Relaxed structures: Pm-3n Nb3Au(100) on P63/mmc Mg(10-10)

3 cells of Nb3Au(100) on 5 of Mg(10-10), with [010] along [0001]; the film is strained by +0.6% and +0.6% in the plane and −0.2% along its normal. The learned potential PET-MAD placed the film on the substrate, for up to three pairs of terminations. DFT then relaxed up to 6 Å on each side of the interface, with the rest of the substrate held and the rest of the film rigid, and the same atoms of each slab alone.

The interface (15 Au, 50 Mg and 45 Nb atoms), relaxed in r2SCAN+rVV10:
110
Lattice="0 5.2365 0 -15.7088 0 0 0 0 38.4" pbc="T T F"
Mg -12.571 3.925 6.624
Mg -9.429 3.925 6.624
Mg -6.287 3.925 6.624
Mg -3.146 3.925 6.624
Mg -0.004 3.925 6.624
Mg -14.142 1.307 7.387
Mg -11 1.307 7.387
Mg -7.858 1.307 7.387
Mg -4.717 1.307 7.387
Mg -1.575 1.307 7.387
Mg -14.141 3.926 9.314
Mg -10.999 3.926 9.314
Mg -7.857 3.926 9.314
Mg -4.716 3.926 9.314
Mg -1.574 3.926 9.314
Mg -12.569 1.31 10.166
Mg -9.427 1.31 10.166
Mg -6.285 1.31 10.166
Mg -3.144 1.31 10.166
Mg -0.002 1.31 10.166
Mg -12.567 3.927 12.02
Mg -9.425 3.927 12.02
Mg -6.284 3.927 12.02
Mg -3.142 3.927 12.02
Mg 0 3.927 12.02
Mg -14.138 1.309 12.927
Mg -10.996 1.309 12.927
Mg -7.854 1.309 12.927
Mg -4.713 1.309 12.927
Mg -1.571 1.309 12.927
Mg -14.13 3.923 14.81
Mg -10.976 3.919 14.795
Mg -7.881 3.92 14.791
Mg -4.718 3.923 14.83
Mg -1.566 3.915 14.788
Mg -12.534 1.305 15.67
Mg -6.334 1.301 15.676
Mg -3.083 1.284 15.665
Mg -0.041 1.293 15.675
Mg -9.424 1.288 15.787
Mg -15.676 3.847 17.608
Mg -3.125 3.798 17.606
Mg -12.495 3.881 17.552
Mg -6.392 3.853 17.555
Mg -9.449 3.879 17.696
Mg -4.678 1.033 18.152
Mg -14.139 1.151 18.217
Mg -11.235 1.288 18.604
Mg -7.61 1.313 18.723
Mg -1.608 1.41 18.845
Nb -13.516 4.258 20.411
Au -9.537 1.485 20.548
Au -14.94 1.732 20.544
Au -4.268 1.859 20.511
Nb -10.916 4.081 20.485
Nb -8.212 4.101 20.518
Nb -5.654 4.358 20.453
Nb -0.439 4.304 20.566
Nb -3.033 4.404 20.575
Nb -12.254 1.603 21.61
Nb -6.879 1.653 21.686
Nb -1.762 1.645 21.795
Nb -14.797 0.318 22.995
Nb -4.342 0.353 22.964
Nb -9.571 2.929 23.001
Au -12.199 4.228 23.011
Au -6.958 4.276 23.046
Nb -9.597 0.276 23.055
Nb -14.789 2.972 23.065
Nb -4.356 3.002 23.105
Au -1.714 4.258 23.101
Nb -12.19 1.614 24.279
Nb -6.97 1.644 24.309
Nb -1.725 1.63 24.352
Au -14.816 1.618 25.605
Au -9.579 1.618 25.605
Au -4.343 1.618 25.605
Nb -13.507 4.237 25.61
Nb -10.883 4.236 25.607
Nb -8.271 4.237 25.61
Nb -5.647 4.236 25.607
Nb -3.034 4.237 25.61
Nb -0.41 4.236 25.607
Nb -12.199 1.62 26.906
Nb -6.963 1.62 26.906
Nb -1.727 1.62 26.906
Nb -14.815 0.308 28.227
Nb -9.579 0.308 28.227
Nb -4.342 0.308 28.227
Nb -14.816 2.932 28.233
Nb -9.579 2.932 28.233
Nb -4.343 2.932 28.233
Au -12.196 4.235 28.175
Au -6.959 4.235 28.175
Au -1.723 4.235 28.175
Nb -12.196 1.615 29.509
Nb -6.96 1.615 29.509
Nb -1.724 1.615 29.509
Nb -13.471 4.232 30.716
Nb -10.921 4.234 30.711
Nb -8.235 4.232 30.716
Nb -5.685 4.234 30.711
Nb -2.998 4.232 30.716
Nb -0.449 4.234 30.711
Au -14.816 1.613 30.892
Au -9.58 1.613 30.892
Au -4.343 1.613 30.892
Nb -12.203 1.611 31.929
Nb -6.966 1.611 31.929
Nb -1.73 1.611 31.929

The strained slab of Pm-3n Nb3Au(100) alone (15 Au and 45 Nb atoms), relaxed in r2SCAN+rVV10:
60
Lattice="0 5.2365 0 -15.7088 0 0 0 0 25.6" pbc="T T F"
Au -14.802 1.699 7.069
Au -9.571 1.692 7.069
Au -4.332 1.701 7.068
Nb -13.491 4.318 7.197
Nb -10.882 4.311 7.198
Nb -8.265 4.31 7.211
Nb -5.638 4.321 7.2
Nb -3.029 4.318 7.202
Nb -0.399 4.316 7.212
Nb -12.186 1.7 8.256
Nb -6.95 1.701 8.255
Nb -1.714 1.7 8.254
Nb -14.806 0.365 9.614
Nb -9.57 0.364 9.615
Nb -4.332 0.365 9.614
Nb -14.805 3.035 9.612
Nb -9.568 3.034 9.611
Nb -4.333 3.035 9.613
Au -12.188 4.318 9.684
Au -6.949 4.32 9.687
Au -1.718 4.318 9.687
Nb -12.188 1.7 10.907
Nb -6.952 1.702 10.905
Nb -1.716 1.701 10.905
Au -14.806 1.701 12.194
Au -9.57 1.701 12.194
Au -4.334 1.701 12.194
Nb -13.498 4.32 12.199
Nb -10.874 4.319 12.197
Nb -8.261 4.32 12.199
Nb -5.637 4.319 12.197
Nb -3.025 4.32 12.199
Nb -0.401 4.319 12.197
Nb -12.19 1.703 13.496
Nb -6.954 1.703 13.496
Nb -1.718 1.703 13.496
Nb -14.806 0.391 14.816
Nb -9.569 0.391 14.816
Nb -4.333 0.391 14.816
Nb -14.806 3.015 14.823
Nb -9.57 3.015 14.823
Nb -4.334 3.015 14.823
Au -12.186 4.318 14.764
Au -6.95 4.318 14.764
Au -1.714 4.318 14.764
Nb -12.187 1.698 16.098
Nb -6.951 1.698 16.098
Nb -1.714 1.698 16.098
Nb -13.462 4.315 17.305
Nb -10.912 4.317 17.3
Nb -8.225 4.315 17.305
Nb -5.676 4.317 17.3
Nb -2.989 4.315 17.305
Nb -0.44 4.317 17.3
Au -14.807 1.696 17.481
Au -9.57 1.696 17.481
Au -4.334 1.696 17.481
Nb -12.194 1.694 18.519
Nb -6.957 1.694 18.519
Nb -1.721 1.694 18.519

The interface (15 Au, 50 Mg and 45 Nb atoms), relaxed in r2SCAN+rVV10:
110
Lattice="0 5.2365 0 -15.7088 0 0 0 0 38.4" pbc="T T F"
Mg -12.571 3.925 6.857
Mg -9.429 3.925 6.857
Mg -6.287 3.925 6.857
Mg -3.146 3.925 6.857
Mg -0.004 3.925 6.857
Mg -14.142 1.307 7.621
Mg -11 1.307 7.621
Mg -7.858 1.307 7.621
Mg -4.717 1.307 7.621
Mg -1.575 1.307 7.621
Mg -14.141 3.926 9.548
Mg -10.999 3.926 9.548
Mg -7.857 3.926 9.548
Mg -4.716 3.926 9.548
Mg -1.574 3.926 9.548
Mg -12.569 1.31 10.4
Mg -9.427 1.31 10.4
Mg -6.285 1.31 10.4
Mg -3.144 1.31 10.4
Mg -0.002 1.31 10.4
Mg -12.567 3.927 12.254
Mg -9.425 3.927 12.254
Mg -6.284 3.927 12.254
Mg -3.142 3.927 12.254
Mg 0 3.927 12.254
Mg -14.138 1.309 13.161
Mg -10.996 1.309 13.161
Mg -7.854 1.309 13.161
Mg -4.713 1.309 13.161
Mg -1.571 1.309 13.161
Mg -7.798 3.929 14.881
Mg -4.778 3.928 14.87
Mg -11.048 3.93 15.013
Mg -1.535 3.931 15.018
Mg -14.145 3.93 15.366
Mg -9.403 1.315 15.87
Mg -3.171 1.315 15.871
Mg -6.286 1.309 16.032
Mg -12.52 1.313 16.063
Mg -0.056 1.313 16.066
Mg -9.19 3.936 17.38
Mg -3.422 3.936 17.381
Mg -12.107 3.94 18.288
Mg -0.496 3.94 18.265
Mg -6.305 3.942 18.433
Mg -14.139 1.324 18.786
Mg -10.633 1.322 18.834
Mg -7.793 1.324 18.838
Mg -4.812 1.323 18.84
Mg -1.965 1.322 18.836
Nb -9.074 3.943 20.147
Nb -3.542 3.942 20.15
Nb -14.171 3.941 20.346
Au -8.962 1.326 21.341
Au -3.666 1.325 21.345
Nb -6.311 2.673 21.329
Nb -6.312 5.212 21.332
Nb -11.617 2.677 21.378
Nb -1.013 2.676 21.388
Nb -11.613 5.205 21.38
Nb -1.015 5.204 21.385
Au -14.17 1.323 21.482
Nb -8.929 3.944 22.65
Nb -3.702 3.944 22.652
Nb -14.166 3.943 22.807
Nb -10.22 1.322 23.925
Nb -7.608 1.323 23.921
Nb -5.022 1.321 23.923
Nb -2.406 1.329 23.925
Au -6.316 3.94 23.945
Nb -15.518 1.328 23.991
Nb -12.818 1.322 23.988
Au -11.524 3.94 23.971
Au -1.104 3.947 23.973
Nb -14.171 3.928 25.332
Nb -8.928 3.929 25.281
Nb -3.701 3.928 25.282
Nb -11.554 0.007 26.549
Nb -6.318 0.007 26.549
Nb -1.081 0.007 26.549
Nb -11.549 2.62 26.546
Nb -6.313 2.62 26.546
Nb -1.076 2.62 26.546
Au -14.168 1.313 26.55
Au -8.932 1.313 26.55
Au -3.696 1.313 26.55
Nb -14.16 3.931 27.891
Nb -8.924 3.931 27.891
Nb -3.688 3.931 27.891
Nb -15.478 1.307 29.139
Nb -12.847 1.306 29.14
Nb -10.241 1.307 29.139
Nb -7.611 1.306 29.14
Nb -5.005 1.307 29.139
Nb -2.375 1.306 29.14
Au -11.54 3.923 29.068
Au -6.303 3.923 29.068
Au -1.067 3.923 29.068
Nb -14.155 3.927 30.545
Nb -8.919 3.927 30.545
Nb -3.683 3.927 30.545
Nb -11.547 2.677 31.558
Nb -6.311 2.677 31.558
Nb -1.075 2.677 31.558
Nb -11.541 5.181 31.56
Nb -6.305 5.181 31.56
Nb -1.069 5.181 31.56
Au -14.159 1.304 31.672
Au -8.923 1.304 31.672
Au -3.687 1.304 31.672

The strained slab of Pm-3n Nb3Au(100) alone (15 Au and 45 Nb atoms), relaxed in r2SCAN+rVV10:
60
Lattice="0 5.2365 0 -15.7088 0 0 0 0 25.6" pbc="T T F"
Nb -14.176 3.923 7.072
Nb -8.941 3.924 7.072
Nb -3.703 3.923 7.072
Au -14.177 1.305 8.014
Au -8.941 1.306 8.014
Au -3.704 1.305 8.014
Nb -11.559 2.668 8.292
Nb -6.322 2.668 8.292
Nb -1.086 2.667 8.292
Nb -11.558 5.181 8.291
Nb -6.323 5.181 8.291
Nb -1.086 5.181 8.291
Nb -14.178 3.923 9.5
Nb -8.941 3.924 9.5
Nb -3.706 3.923 9.5
Nb -15.51 1.306 10.737
Nb -12.845 1.307 10.737
Nb -10.273 1.306 10.737
Nb -7.609 1.307 10.737
Nb -5.037 1.306 10.737
Nb -2.373 1.307 10.737
Au -11.56 3.925 10.85
Au -6.324 3.925 10.851
Au -1.087 3.925 10.85
Nb -14.178 3.923 12.141
Nb -8.942 3.923 12.141
Nb -3.705 3.923 12.141
Au -14.178 1.304 13.377
Au -8.942 1.304 13.377
Au -3.705 1.304 13.377
Nb -11.559 2.612 13.372
Nb -6.322 2.612 13.372
Nb -1.086 2.612 13.372
Nb -11.564 5.235 13.375
Nb -6.327 5.235 13.375
Nb -1.091 5.235 13.375
Nb -14.17 3.922 14.717
Nb -8.934 3.922 14.717
Nb -3.697 3.922 14.717
Au -11.549 3.914 15.895
Au -6.313 3.914 15.895
Au -1.077 3.914 15.895
Nb -15.487 1.299 15.965
Nb -12.857 1.297 15.966
Nb -10.251 1.299 15.965
Nb -7.621 1.297 15.966
Nb -5.015 1.299 15.965
Nb -2.384 1.297 15.966
Nb -14.165 3.919 17.371
Nb -8.929 3.919 17.371
Nb -3.692 3.919 17.371
Nb -11.557 2.669 18.384
Nb -6.321 2.669 18.384
Nb -1.085 2.669 18.384
Nb -11.551 5.173 18.386
Nb -6.314 5.173 18.386
Nb -1.078 5.173 18.386
Au -14.169 1.295 18.498
Au -8.933 1.295 18.498
Au -3.697 1.295 18.498
